Relaxed point defects in Li2ZnSnS4 (I-42m)

Each is one defect in a periodic cell, named by the atoms that it adds and removes. Nearby atoms may have rearranged, and its site needn't be the most stable one. Unless it was free, the lattice is the bulk crystal's, which may come from another functional.

Li in place of one S atom (Li13S23Sn6Zn6, charge -2, atomic moments summing to 0.7 μB), relaxed in r2SCAN:
48
Lattice="2.7119 -8.1356 -5.745 -2.7119 8.1356 -5.745 10.8474 0 0" pbc="T T T"
S 6.784 1.321 -10.192
S 3.926 -1.093 -10.039
S 10.633 0.038 -9.658
Li 2.069 0.204 -9.035
Li 5.454 -2.748 -8.855
Li 10.797 -2.263 -8.79
Li 8.357 0.112 -8.752
Li -0.207 2.313 -8.755
Li 5.368 2.696 -8.696
Li 3.68 -1.311 -7.664
S 1.371 3.691 -7.55
S 9.479 -3.926 -7.318
S 6.797 -1.316 -7.274
S 3.997 -3.832 -7.213
S 4.005 1.187 -7.248
S 6.634 4.022 -7.166
S 1.331 -1.355 -6.99
S 9.29 1.442 -6.949
Sn 10.776 -5.386 -5.888
Zn 8.076 -2.726 -5.858
Zn 2.647 2.655 -5.943
Sn 0.048 5.381 -5.934
Sn 5.492 0.032 -5.72
Zn 7.981 2.893 -5.682
Sn 5.17 -5.529 -5.584
Zn 2.661 -2.768 -5.632
Sn 10.746 0.07 -5.63
Sn 5.485 5.614 -5.535
S 6.839 -4.023 -4.452
S 3.887 3.941 -4.503
S 12.185 -4.156 -4.351
S 4.069 -1.364 -4.336
S 9.37 -1.424 -4.347
S 6.744 1.429 -4.268
S 1.331 1.479 -4.335
S 9.294 4.255 -4.343
Li -0.064 2.962 -2.962
Li 5.472 -2.827 -2.914
Li 10.715 -2.823 -2.886
Li 7.976 -0.097 -2.852
Li 2.735 0.102 -2.908
Li 5.256 2.803 -2.919
S 1.242 -1.299 -1.64
S 9.445 1.419 -1.625
S 6.596 -1.378 -1.402
S 4.03 1.453 -1.443
Zn 10.771 0.009 -0.356
Zn 5.32 0.065 -0.114

Zn in place of one S atom (Li12S23Sn6Zn7, charge +4), loosely relaxed in r2SCAN:
48
Lattice="2.7119 -8.1356 -5.745 -2.7119 8.1356 -5.745 10.8474 0 0" pbc="T T T"
S 4.008 -1.27 -10.052
S 9.418 -1.453 -10
S 6.636 1.192 -9.948
Li 5.473 -2.584 -8.78
Li 10.731 -2.859 -8.608
Li 8.096 -0.108 -8.538
Li 5.458 2.67 -8.493
Li 2.771 -0.123 -8.431
Li -0.188 2.866 -8.272
S 1.301 -1.491 -7.196
S 9.449 1.267 -7.158
S 4.315 -4.064 -7.069
S 4.045 1.359 -7.132
S 6.867 3.986 -7.118
S 1.397 4.067 -7.098
S 9.14 -4.102 -6.996
S 6.791 -1.488 -7.048
Sn 6.522 -4.864 -6.207
Zn 2.812 -5.31 -6.032
Zn 7.777 7.556 -5.98
Zn 2.786 -2.4 -5.755
Sn 0.067 0.013 -5.746
Sn 5.432 0.015 -5.708
Zn 8.179 2.642 -5.739
Zn 2.731 2.701 -5.746
Sn 5.385 5.258 -5.712
Sn -0.007 5.379 -5.653
Zn 2.745 7.98 -5.725
Sn 10.555 -5.539 -5.626
Zn 8.206 -2.376 -5.445
S 1.505 -4.229 -4.495
S 1.459 1.357 -4.37
S 4.067 -1.352 -4.253
S 6.924 1.281 -4.337
S 4.018 3.95 -4.259
S 9.43 3.995 -4.291
S 9.729 -1.365 -4.175
S 6.96 -3.914 -4.124
Li 0.098 2.701 -3.104
Li 5.453 2.49 -3.042
Li 8.175 -0.111 -2.908
Li 2.655 0.012 -2.891
Li 10.978 -2.806 -2.767
Li 5.385 -2.67 -2.786
S 6.842 -1.378 -1.369
S 1.389 -1.335 -1.376
S 4.154 1.18 -1.425
S 9.535 1.353 -1.268

Zn in place of one S atom (Li12S23Sn6Zn7, charge -2), loosely relaxed in r2SCAN:
48
Lattice="2.7119 -8.1356 -5.745 -2.7119 8.1356 -5.745 10.8474 0 0" pbc="T T T"
Zn 10.765 -0.003 -11.271
S 6.78 1.338 -10.164
S 9.303 -1.448 -10.093
S 3.938 -1.038 -10.083
Zn 0.821 1.56 -9.744
Li 5.34 -2.517 -8.757
Li 10.907 -2.593 -8.701
Li 5.438 2.699 -8.675
Li 8.124 0.052 -8.647
Li 2.782 0.184 -8.376
S 1.85 2.795 -8.049
Li -0.367 3.35 -7.869
S 4.086 -3.879 -7.282
S 9.615 -4.023 -7.25
S 6.94 -1.44 -7.174
S 6.791 4.021 -7.15
S 1.376 -1.298 -7.12
S 9.352 1.419 -7.066
S 4.409 1.194 -7.033
Zn 2.755 2.414 -5.926
Sn 0.153 5.462 -5.928
Sn 10.905 -5.438 -5.796
Zn 8.283 -2.776 -5.82
Zn 2.789 -2.695 -5.806
Sn 5.281 5.341 -5.807
Sn 5.356 -5.446 -5.728
Sn 10.818 0.052 -5.716
Sn 5.643 -0.19 -5.584
Zn 8.111 2.8 -5.586
S 3.8 3.978 -4.488
S 6.996 -4.001 -4.445
S 1.48 -4.082 -4.345
S 4.078 -1.471 -4.25
S 9.488 -1.385 -4.339
S 1.379 1.407 -4.343
S -1.376 4.162 -4.332
S 6.872 1.357 -4.197
Li 5.383 2.819 -2.964
Li 5.41 -3.088 -2.934
Li -0.016 2.839 -2.885
Li 10.871 -2.629 -2.825
Li 8.145 -0.079 -2.773
Li 2.684 0.015 -2.801
S 4.149 1.432 -1.553
S 6.592 -1.438 -1.476
S 9.558 1.314 -1.426
S 1.2 -1.176 -1.33
Zn 5.326 0.077 -0.09

Zn in place of one S atom (Li12S23Sn6Zn7, charge -4), loosely relaxed in r2SCAN:
48
Lattice="2.7119 -8.1356 -5.745 -2.7119 8.1356 -5.745 10.8474 0 0" pbc="T T T"
Zn 10.786 0.106 -11.004
S 6.736 1.331 -10.252
S 9.215 -1.473 -9.992
S 4.046 -1.072 -10.036
Zn 0.073 1.29 -8.888
Li 5.394 -2.591 -8.643
Li 10.947 -2.61 -8.648
Li 8.043 0.14 -8.626
Li 5.516 2.69 -8.639
Li 2.743 0.284 -8.492
S 1.782 2.705 -7.995
Li -0.278 3.747 -8.04
S 8.959 2.115 -7.7
S 4.21 -4.09 -7.258
S 1.627 -1.418 -7.257
S 9.586 -4.021 -7.207
S 6.99 -1.425 -7.094
S 6.662 4.121 -7.059
S 4.409 1.21 -7.005
Sn 10.671 -0.109 -5.981
Zn 2.923 -2.736 -5.949
Zn 2.654 2.308 -5.853
Sn 10.936 -5.379 -5.751
Sn 0.166 5.47 -5.849
Sn 5.288 -5.751 -5.653
Zn 8.262 -2.822 -5.651
Zn 8.168 2.884 -5.692
Sn 5.163 5.368 -5.723
Sn 5.672 -0.151 -5.554
S 1.505 -3.892 -4.458
S 6.923 -4.175 -4.439
S 1.313 1.209 -4.374
S 3.738 3.917 -4.435
S 4.145 -1.516 -4.271
S -1.341 4.119 -4.287
S 9.492 -1.53 -4.19
S 6.996 1.38 -4.234
Li 5.411 2.778 -2.952
Li 5.428 -3.169 -2.941
Li 0.074 2.705 -2.915
Li 2.624 -0.063 -2.829
Li 10.851 -2.637 -2.677
Li 8.219 -0.125 -2.747
S 4.144 1.331 -1.634
S 6.55 -1.459 -1.498
S 9.596 1.305 -1.304
S 1.177 -1.126 -1.12
Zn 5.32 0.051 -0.156

Zn in place of one S atom (Li12S23Sn6Zn7, charge +1, atomic moments summing to 0.7 μB), relaxed in r2SCAN:
48
Lattice="2.7119 -8.1356 -5.745 -2.7119 8.1356 -5.745 10.8474 0 0" pbc="T T T"
S 9.515 -1.422 -10.069
S 4.035 -1.319 -10.068
S 6.615 1.168 -9.883
Li 10.894 -2.749 -8.606
Li 5.453 -2.648 -8.638
Li 8.146 -0.064 -8.579
Li 5.433 2.724 -8.559
Li 2.853 -0.095 -8.44
Li -0.086 2.825 -8.343
S 9.335 -3.899 -7.275
S 4.138 -4.009 -7.117
S 1.387 -1.381 -7.149
S 6.785 -1.364 -7.112
S 9.477 1.315 -7.121
S 4.066 1.409 -7.114
S 1.469 4.048 -7.133
S 6.856 4.022 -7.134
Zn 7.877 7.588 -6.077
Zn 2.883 -5.497 -5.785
Zn 2.845 -2.542 -5.762
Sn 10.521 -5.479 -5.741
Zn 8.1 -2.704 -5.743
Sn 0.021 -0.034 -5.691
Sn 5.47 0.046 -5.704
Zn 2.714 2.668 -5.713
Zn 8.148 2.67 -5.721
Sn 0.044 5.348 -5.706
Sn 5.384 5.321 -5.729
Zn 2.721 8.091 -5.72
Sn 5.492 -5.624 -5.462
S 1.608 -4.155 -4.407
S 6.884 -4.02 -4.273
S 9.545 -1.476 -4.306
S 4.099 -1.318 -4.277
S 1.419 1.345 -4.312
S 6.852 1.395 -4.269
S 3.996 4.006 -4.301
S 9.48 3.999 -4.324
Li 0.123 2.767 -2.958
Li 10.959 -2.813 -2.891
Li 5.495 -2.683 -2.868
Li 8.204 -0.066 -2.926
Li 5.399 2.721 -2.854
Li 2.803 0.074 -2.822
S 1.46 -1.417 -1.47
S 6.829 -1.32 -1.376
S 9.733 1.282 -1.371
S 4.174 1.344 -1.348

Zn in place of one S atom (Li12S23Sn6Zn7, charge -1, atomic moments summing to 0.6 μB), relaxed in r2SCAN:
48
Lattice="2.7119 -8.1356 -5.745 -2.7119 8.1356 -5.745 10.8474 0 0" pbc="T T T"
Zn 10.754 0.008 -11.421
S 9.388 -1.369 -10.082
S 6.782 1.334 -10.147
S 3.92 -1.012 -10.019
Zn 0.641 1.993 -9.934
Li 5.364 -2.494 -8.754
Li 10.918 -2.625 -8.681
Li 5.446 2.698 -8.654
Li 8.097 0.025 -8.621
Li 2.654 0.316 -8.413
S 1.789 2.77 -8.054
Li -0.397 3.329 -7.686
S 4.1 -3.903 -7.314
S 9.595 -4.028 -7.231
S 6.93 -1.462 -7.146
S 1.389 -1.314 -7.123
S 4.387 1.199 -7.052
S 6.816 4.029 -7.139
S 9.337 1.363 -7.049
Zn 2.782 2.437 -5.922
Sn 0.212 5.47 -5.871
Sn 10.874 -5.47 -5.821
Sn 5.354 -5.44 -5.809
Zn 8.251 -2.8 -5.786
Zn 2.829 -2.683 -5.832
Sn 5.342 5.387 -5.795
Sn 10.829 0.019 -5.703
Sn 5.62 -0.18 -5.594
Zn 8.103 2.767 -5.569
S 3.853 4.018 -4.492
S 1.613 -4.253 -4.366
S 6.931 -4.068 -4.448
S 1.39 1.414 -4.359
S 4.08 -1.488 -4.253
S 9.53 -1.46 -4.319
S -1.379 4.149 -4.342
S 6.859 1.335 -4.185
Li 5.372 2.805 -2.952
Li 5.379 -3.105 -2.893
Li -0.012 2.833 -2.929
Li 10.924 -2.645 -2.777
Li 8.143 -0.131 -2.806
Li 2.7 0.011 -2.846
S 9.542 1.321 -1.478
S 4.132 1.401 -1.517
S 6.605 -1.431 -1.446
S 1.27 -1.169 -1.332
Zn 5.328 0.048 -0.034

Zn in place of one S atom (Li12S23Sn6Zn7, charge -3, atomic moments summing to 0.7 μB), loosely relaxed in r2SCAN:
48
Lattice="2.7119 -8.1356 -5.745 -2.7119 8.1356 -5.745 10.8474 0 0" pbc="T T T"
Zn 10.699 0.064 -11.194
S 6.771 1.325 -10.169
S 9.278 -1.491 -10.066
S 3.99 -1.052 -10.018
Zn 0.377 1.561 -9.417
Li 5.36 -2.59 -8.686
Li 10.925 -2.634 -8.669
Li 8.077 0.032 -8.652
Li 5.46 2.687 -8.666
Li 2.733 0.239 -8.413
S 1.786 2.792 -7.999
Li -0.393 3.523 -7.76
S 9.232 1.599 -7.31
S 4.135 -4.012 -7.247
S 9.588 -4.013 -7.194
S 1.507 -1.399 -7.191
S 6.765 4.046 -7.153
S 6.944 -1.461 -7.124
S 4.386 1.213 -7.028
Zn 2.851 -2.734 -5.854
Zn 2.7 2.37 -5.873
Sn 0.164 5.511 -5.875
Sn 10.901 -5.415 -5.76
Sn 10.738 -0.008 -5.801
Sn 5.256 5.329 -5.798
Sn 5.304 -5.65 -5.671
Zn 8.243 -2.811 -5.7
Zn 8.12 2.811 -5.668
Sn 5.636 -0.175 -5.584
S 3.803 3.951 -4.471
S 6.927 -4.115 -4.429
S 1.52 -4.076 -4.333
S 4.097 -1.487 -4.258
S 1.379 1.342 -4.308
S -1.375 4.135 -4.342
S 9.434 -1.489 -4.206
S 6.904 1.367 -4.228
Li 5.393 -3.127 -2.939
Li 0.014 2.795 -2.908
Li 5.398 2.801 -2.945
Li 8.119 -0.105 -2.759
Li 2.688 -0.002 -2.803
Li 10.881 -2.592 -2.745
S 4.184 1.367 -1.565
S 6.565 -1.465 -1.466
S 9.522 1.323 -1.403
S 1.193 -1.104 -1.22
Zn 5.336 0.047 -0.086

Zn in place of one Sn atom (Li12S24Sn5Zn7, charge -2), relaxed in r2SCAN:
48
Lattice="2.7119 -8.1356 -5.745 -2.7119 8.1356 -5.745 10.8474 0 0" pbc="T T T"
S 4.089 -1.328 -10.084
S 9.51 -1.327 -10.077
S 1.337 1.321 -10.076
S 6.759 1.324 -10.084
Li 5.407 -2.726 -8.611
Li 10.893 -2.668 -8.555
Li 2.669 -0.05 -8.551
Li -0.044 2.662 -8.551
Li 5.44 2.721 -8.612
Li 8.174 0.045 -8.549
S 9.456 -4.062 -7.152
S 6.788 -1.394 -7.155
S 4.059 1.388 -7.156
S 1.391 4.057 -7.153
S 4.026 -4.051 -7.143
S 1.341 -1.342 -7.138
S 9.503 1.338 -7.139
S 6.82 4.046 -7.144
Zn 2.625 -2.629 -5.81
Zn 8.22 2.625 -5.81
Sn 5.411 -5.416 -5.742
Sn 10.86 -5.407 -5.737
Zn 8.222 -2.625 -5.686
Sn 5.423 -0.002 -5.738
Zn 10.846 -0.001 -5.742
Zn 2.628 2.62 -5.686
Sn -0.014 5.403 -5.738
Sn 5.436 5.41 -5.742
S 1.406 -4.054 -4.332
S 6.818 -4.05 -4.347
S 4.052 -1.398 -4.335
S 9.505 -1.349 -4.348
S 1.343 1.345 -4.348
S 6.795 1.391 -4.335
S 4.029 4.045 -4.347
S 9.442 4.048 -4.332
Li 5.442 -2.714 -2.881
Li 10.809 -2.675 -2.933
Li 2.666 0.038 -2.942
Li 8.181 -0.043 -2.941
Li 0.041 2.672 -2.934
Li 5.407 2.709 -2.881
S 1.338 -1.338 -1.409
S 6.767 -1.325 -1.405
S 4.079 1.321 -1.408
S 9.507 1.333 -1.409
Zn 5.423 -0.001 -0.003
Zn 10.846 -0.002 -0.002

Sn in place of one S atom (Li12S23Sn7Zn6, charge -2), loosely relaxed in r2SCAN:
48
Lattice="2.7119 -8.1356 -5.745 -2.7119 8.1356 -5.745 10.8474 0 0" pbc="T T T"
Zn 0.217 -0.152 -11.212
S 9.456 -1.499 -10.102
S 4.278 -1.321 -10.128
S 6.806 1.312 -10.097
Sn 1.17 1.585 -9.499
Li 5.588 -2.786 -8.667
Li 5.276 2.634 -8.704
Li 10.813 -2.79 -8.64
Li 8.17 -0.076 -8.646
Li 2.821 -0.655 -8.487
Li -0.524 3.119 -8.224
S 3.268 1.475 -7.938
S 1.264 4.199 -7.26
S 9.51 -4.106 -7.175
S 4.098 -3.95 -7.217
S 6.899 -1.432 -7.229
S 6.78 3.904 -7.155
S 1.25 -1.529 -7.069
S 9.36 1.339 -7.041
Zn 2.554 2.645 -6.068
Sn 5.475 0.291 -5.918
Zn 8.199 -2.656 -5.827
Sn 5.366 5.317 -5.799
Sn 5.435 -5.377 -5.696
Sn 10.907 -5.431 -5.747
Zn 2.837 -2.682 -5.699
Sn 10.827 -0.017 -5.701
Sn 0.063 5.533 -5.729
Zn 8.109 2.704 -5.561
S 3.951 3.83 -4.542
S 1.315 -3.935 -4.35
S 6.962 -3.939 -4.405
S 4.113 -1.304 -4.401
S 1.406 1.407 -4.413
S 9.473 -1.373 -4.288
S -1.284 4.105 -4.321
S 6.985 1.391 -4.096
Li 5.465 -2.663 -3.034
Li 2.785 -0.003 -2.923
Li 5.448 2.703 -2.931
Li 10.776 -2.725 -2.824
Li 0.066 2.722 -2.824
Li 8.308 0.042 -2.733
S 6.796 -1.352 -1.461
S 4.131 1.38 -1.468
S 1.335 -1.325 -1.421
S 9.732 1.302 -1.215
Zn 5.483 0.084 -0.109

Sn in place of one S atom (Li12S23Sn7Zn6, charge -1, atomic moments summing to 0.5 μB), loosely relaxed in r2SCAN:
48
Lattice="2.7119 -8.1356 -5.745 -2.7119 8.1356 -5.745 10.8474 0 0" pbc="T T T"
Zn 10.769 -0.154 -11.356
S 9.404 -1.507 -10.075
S 4.187 -1.264 -10.113
S 6.78 1.324 -10.09
Sn 1.279 1.378 -9.579
Li 5.602 -2.778 -8.724
Li 5.26 2.659 -8.708
Li 10.843 -2.77 -8.64
Li 8.123 -0.06 -8.635
Li -0.481 3.075 -8.177
Li 3.362 -0.742 -7.963
S 3.206 1.539 -7.944
S 9.501 -4.065 -7.186
S 4.103 -3.931 -7.242
S 6.838 -1.391 -7.214
S 6.798 3.905 -7.186
S 1.254 4.258 -7.225
S 1.325 -1.502 -7.115
S 9.399 1.301 -7.072
Zn 2.519 2.687 -6.035
Sn 5.439 0.307 -5.872
Sn 10.847 -5.418 -5.755
Zn 8.171 -2.628 -5.846
Sn 5.364 5.301 -5.835
Sn 5.467 -5.326 -5.731
Zn 2.829 -2.708 -5.692
Sn 0.022 -0.043 -5.712
Sn -0.013 5.556 -5.695
Zn 8.118 2.677 -5.619
S 3.975 3.83 -4.545
S 1.407 -4.045 -4.355
S 6.947 -3.908 -4.409
S 4.089 -1.314 -4.382
S 1.403 1.414 -4.409
S 9.517 -1.418 -4.314
S -1.327 4.08 -4.333
S 6.982 1.365 -4.145
Li 5.459 -2.646 -3.018
Li 10.849 -2.74 -2.852
Li 2.775 0.021 -2.914
Li 5.47 2.699 -2.938
Li 8.282 -0.024 -2.799
Li 0.064 2.741 -2.849
S 6.785 -1.345 -1.453
S 4.133 1.396 -1.468
S 1.29 -1.257 -1.382
S 9.641 1.333 -1.294
Zn 5.466 0.082 -0.099

Sn in place of one Li atom (Li11S24Sn7Zn6, charge +3), loosely relaxed in r2SCAN:
48
Lattice="2.7119 -8.1356 -5.745 -2.7119 8.1356 -5.745 10.8474 0 0" pbc="T T T"
S 9.516 -1.388 -10.056
S 4.093 -1.342 -10.089
S 1.358 1.313 -10.05
S 6.725 1.295 -10.037
Li 8.083 -0.101 -8.685
Li 10.85 -2.778 -8.627
Li 5.426 -2.719 -8.614
Sn 0.003 2.71 -8.622
Li 5.426 2.71 -8.608
Li 2.772 -0.084 -8.544
S 1.39 -1.451 -7.159
S 6.82 -1.398 -7.152
S 9.456 1.339 -7.192
S 4.067 1.353 -7.19
S 1.394 4.083 -7.195
S 6.783 4.069 -7.191
S 4.033 -4.053 -7.135
S 9.47 -4.046 -7.138
Sn 10.737 -5.531 -5.791
Sn 5.541 -5.317 -5.788
Zn 2.85 -2.622 -5.77
Sn 5.464 0.003 -5.755
Sn 5.389 5.421 -5.755
Zn 7.997 8.045 -5.772
Zn 8.145 -2.703 -5.748
Sn 0.105 -0.085 -5.683
Zn 2.836 2.605 -5.716
Zn 8.011 2.82 -5.714
Sn -0.102 5.505 -5.683
Zn 2.705 8.125 -5.749
S 1.378 1.426 -4.36
S 6.841 1.384 -4.351
S 4.01 4.038 -4.353
S 9.474 3.996 -4.361
S 1.36 -4.027 -4.301
S 6.839 -4.01 -4.291
S 9.469 -1.371 -4.345
S 4.048 -1.327 -4.311
Li 5.483 -2.612 -2.942
Li 8.138 0.005 -2.87
Li 2.714 0.063 -2.881
Li 0.003 2.712 -2.865
Li 5.425 2.711 -2.906
Li 10.791 -2.63 -2.8
S 1.325 -1.263 -1.413
S 6.744 -1.316 -1.406
S 4.092 1.334 -1.392
S 9.531 1.341 -1.392

Sn in place of one Zn atom (Li12S24Sn7Zn5, charge +2), loosely relaxed in r2SCAN:
48
Lattice="2.7119 -8.1356 -5.745 -2.7119 8.1356 -5.745 10.8474 0 0" pbc="T T T"
Sn 10.845 0.001 -11.485
S 9.476 -1.371 -10.068
S 4.09 -1.309 -10.077
S 6.754 1.306 -10.075
S 1.371 1.37 -10.062
Li 5.415 -2.691 -8.613
Li 10.888 -2.74 -8.567
Li 2.746 -0.039 -8.552
Li 8.097 0.035 -8.551
Li -0.043 2.738 -8.565
Li 5.43 2.69 -8.614
S 4.023 -4.045 -7.171
S 9.44 -4.036 -7.168
S 1.373 -1.38 -7.16
S 6.795 -1.388 -7.157
S 4.051 1.385 -7.159
S 9.471 1.376 -7.16
S 1.407 4.037 -7.169
S 6.821 4.044 -7.173
Sn 5.509 -5.331 -5.819
Zn 2.722 -2.677 -5.758
Zn 8.123 2.677 -5.76
Sn 5.339 5.326 -5.816
Sn 10.762 -5.338 -5.673
Zn 8.129 -2.672 -5.74
Sn 5.421 -0.001 -5.743
Sn 10.846 -0.002 -5.746
Zn 2.717 2.668 -5.745
Sn 0.084 5.337 -5.675
S 1.412 -4.04 -4.338
S 6.826 -4.034 -4.316
S 4.04 -1.385 -4.334
S 9.476 -1.387 -4.332
S 1.369 1.387 -4.334
S 6.805 1.384 -4.338
S 4.016 4.03 -4.317
S 9.435 4.04 -4.341
Li 5.422 -2.69 -2.891
Li 10.822 -2.737 -2.921
Li 2.744 0.046 -2.943
Li 8.099 -0.044 -2.943
Li 0.027 2.741 -2.927
Li 5.426 2.691 -2.893
S 1.371 -1.364 -1.429
S 6.758 -1.317 -1.421
S 4.089 1.318 -1.424
S 9.473 1.364 -1.429
Zn 5.422 0.001 -0.01

Zn in place of one Li atom (Li31S64Sn16Zn17, charge +1), relaxed in r2SCAN:
128
Lattice="10.8474 10.8474 0 -10.8474 10.8474 0 0 10.8474 11.49" pbc="T T T"
Sn 2.732 2.747 0.016
Zn 0.035 5.459 0.023
Sn -2.711 8.145 0.005
Zn -5.408 10.839 0.004
Sn 8.118 13.516 0.02
Zn 5.41 16.273 0.006
Sn 2.71 18.965 0.005
Zn -0.036 21.657 0.022
S -4.095 6.752 1.407
S 1.334 6.773 1.433
S -6.761 9.519 1.404
S -1.334 9.53 1.41
S 4.086 9.521 1.418
S -4.093 12.177 1.408
S 1.324 12.179 1.411
S 6.732 12.169 1.435
S -6.741 14.949 1.434
S -1.333 14.939 1.41
S 4.084 14.942 1.407
S -4.095 17.599 1.418
S 1.323 17.587 1.41
S -1.342 20.346 1.432
S -1.316 4.077 1.471
S -9.536 12.195 1.468
Li 2.736 5.459 2.857
Li -5.424 8.141 2.871
Li 5.424 8.141 2.877
Li 0.005 8.173 2.874
Li 8.113 10.822 2.858
Li -2.708 10.861 2.876
Li 2.706 10.859 2.875
Zn -10.846 13.56 2.875
Li -5.398 13.559 2.877
Li 0 13.564 2.875
Li 5.398 13.569 2.877
Li -2.705 16.271 2.875
Li 2.708 16.269 2.876
Li 8.112 16.308 2.894
Li -0.005 18.956 2.874
Li 2.736 21.668 2.894
S -1.385 6.83 4.319
S -4.038 9.47 4.331
S 1.388 9.475 4.344
S -6.787 12.22 4.318
S -1.377 12.233 4.341
S 4.036 12.232 4.34
S -9.482 14.877 4.279
S -4.028 14.886 4.338
S 1.385 14.887 4.339
S 6.795 14.899 4.317
S -1.379 17.644 4.345
S -6.803 17.652 4.344
S 4.044 17.65 4.334
S -4.034 20.313 4.345
S 1.392 20.291 4.317
S -1.36 23.092 4.282
Zn 2.717 8.148 5.746
Sn 5.412 10.843 5.743
Zn -8.101 13.52 5.727
Zn 8.099 13.59 5.726
Sn -5.412 16.266 5.743
Sn 10.806 16.289 5.735
Zn -2.713 18.964 5.747
Sn 0.041 21.669 5.735
Sn -0.002 10.852 5.754
Zn -2.707 13.552 5.755
Zn 2.705 13.561 5.753
Sn 0.002 16.258 5.755
Sn 5.417 16.275 5.753
Zn 2.72 18.963 5.756
Zn 8.124 19 5.754
Sn 5.43 21.683 5.753
S -6.828 14.885 7.131
S -9.469 17.63 7.132
S -1.387 20.338 7.135
S -4.03 23.08 7.132
S 1.375 23.091 7.131
S -1.386 25.722 7.131
S -1.382 9.465 7.165
S -4.05 12.229 7.164
S 1.377 12.235 7.167
S -1.385 14.884 7.169
S 4.041 14.889 7.163
S -4.043 17.647 7.171
S 1.372 17.654 7.165
S 6.806 17.652 7.157
S -6.812 20.318 7.173
S 4.032 20.315 7.159
Li -2.704 10.857 8.624
Li 2.699 10.856 8.626
Li -5.423 13.582 8.62
Li 0.001 13.565 8.625
Li -2.699 16.273 8.627
Li 2.705 16.273 8.624
Li -10.835 18.989 8.621
Li -5.424 18.987 8.62
Li -0.012 18.988 8.622
Li 5.424 18.989 8.62
Li -2.709 21.714 8.614
Li 2.712 21.71 8.616
Li -5.423 24.399 8.618
Li -0.001 24.413 8.616
Li -2.712 27.114 8.616
Li 2.709 27.111 8.612
S -1.311 12.18 10.109
S -4.063 14.942 10.112
S 1.319 14.941 10.11
S -6.754 17.597 10.067
S -1.323 17.586 10.106
S 4.094 17.598 10.082
S -9.517 20.381 10.107
S -4.085 20.368 10.067
S 1.336 20.366 10.076
S 6.762 20.369 10.083
S -6.773 23.024 10.106
S -1.323 23.028 10.072
S 4.104 23.031 10.076
S -4.096 25.784 10.079
S 1.332 25.786 10.072
S -1.327 28.449 10.073
Sn 2.72 18.99 11.487
Zn 0.003 21.699 11.486
Zn 5.409 21.682 11.486
Sn -2.707 24.405 11.486
Sn 2.707 24.4 11.486
Zn -5.413 27.125 11.488
Zn -0.005 27.106 11.484
Sn -2.72 29.816 11.486

One interstitial Li atom (Li33S64Sn16Zn16, charge +1), relaxed in r2SCAN:
129
Lattice="10.8474 10.8474 0 -10.8474 10.8474 0 0 10.8474 11.49" pbc="T T T"
Sn -2.712 2.72 0
Zn -5.418 5.423 -0.001
Zn -0.009 5.42 -0.001
Sn 2.712 8.131 0.004
Zn 0.038 10.795 0.006
Zn 5.386 10.896 0.009
Sn 2.713 13.557 0.002
S -1.37 14.904 1.349
S -4.057 17.637 1.349
S -1.332 4.096 1.417
S 1.333 6.747 1.409
S -4.099 6.753 1.416
S -6.775 9.503 1.425
S -1.327 9.509 1.409
S 4.103 9.512 1.409
S -4.13 12.101 1.448
S -9.503 12.194 1.426
S 1.313 12.185 1.408
S 6.744 12.188 1.411
S -6.763 14.932 1.433
S 4.082 14.949 1.408
S 1.333 17.613 1.432
S -1.302 20.444 1.448
Li -0.002 2.726 2.879
Li -2.713 5.43 2.877
Li 2.701 5.433 2.888
Li 0.003 8.133 2.876
Li -2.696 10.809 2.903
Li 2.711 10.854 2.872
Li 8.119 10.899 2.905
Li -5.426 13.557 2.891
Li 0 13.564 2.889
Li 5.421 13.574 2.876
Li -2.712 16.277 2.94
Li 2.721 16.274 2.888
Li -5.422 18.989 2.888
Li 0.003 18.997 2.89
Li 5.426 18.981 2.879
Li 2.712 21.7 2.885
S -1.379 6.806 4.336
S -4.044 9.454 4.343
S 1.385 9.464 4.331
S -6.804 12.227 4.334
S -1.382 12.226 4.332
S 4.046 12.231 4.33
S -9.462 14.889 4.336
S -4.047 14.888 4.331
S 1.386 14.887 4.33
S 6.811 14.889 4.336
S -6.803 17.657 4.331
S -1.37 17.655 4.331
S 4.045 17.655 4.337
S -4.035 20.318 4.331
S 1.388 20.315 4.334
S -1.372 23.089 4.344
Sn 0.004 5.423 5.74
Zn 2.712 8.139 5.745
Sn 0.005 10.844 5.743
Sn 5.419 10.844 5.743
Zn -2.71 13.557 5.742
Zn 2.713 13.551 5.742
Zn 8.132 13.557 5.748
Sn -5.428 16.271 5.748
Sn 0.003 16.265 5.747
Sn 5.421 16.265 5.739
Zn -2.715 18.978 5.739
Zn 2.711 18.98 5.746
Zn 8.139 18.978 5.746
Sn 0.004 21.691 5.744
Sn 5.421 21.691 5.744
Zn 2.711 24.402 5.743
S -4.052 12.241 7.146
S -1.379 20.3 7.144
S -1.389 9.47 7.155
S 1.378 12.232 7.155
S -6.81 14.888 7.151
S -1.387 14.889 7.151
S 4.038 14.886 7.157
S -9.469 17.657 7.156
S -4.044 17.654 7.151
S 1.378 17.653 7.152
S 6.793 17.656 7.156
S -6.809 20.313 7.156
S 4.037 20.315 7.154
S -4.043 23.072 7.156
S 1.381 23.074 7.154
S -1.377 25.735 7.156
Li 8.135 16.277 8.547
Li -0.001 8.143 8.598
Li -2.694 10.898 8.584
Li 2.712 10.854 8.614
Li -5.422 13.574 8.61
Li 0.003 13.573 8.611
Li 5.424 13.563 8.598
Li -8.125 16.283 8.599
Li -2.712 16.277 8.61
Li 2.703 16.272 8.6
Li -5.426 18.983 8.611
Li -0.002 18.98 8.61
Li 5.42 18.997 8.598
Li -2.726 21.656 8.582
Li 2.714 21.699 8.603
Li 0.004 24.406 8.596
S 6.725 20.443 10.04
S -1.292 22.95 10.036
S -1.32 12.188 10.078
S -4.092 14.944 10.073
S 1.34 14.948 10.08
S -6.756 17.597 10.077
S -1.325 17.599 10.071
S 4.092 17.61 10.056
S 1.352 20.35 10.063
S -9.527 20.36 10.079
S -4.095 20.357 10.077
S -6.737 23.031 10.079
S 4.081 23.041 10.062
S -4.05 25.75 10.137
S 1.341 25.781 10.054
S -1.367 28.487 10.137
Zn 0.038 10.896 11.481
Sn 2.712 13.557 11.484
Zn 5.304 16.266 11.488
Sn -8.134 18.981 11.483
Sn -2.711 18.969 11.488
Sn 8.136 19.187 11.489
Zn -5.46 21.64 11.48
Sn -2.71 24.198 11.488
Li -2.71 27.118 11.487
Zn 0.122 27.117 11.488
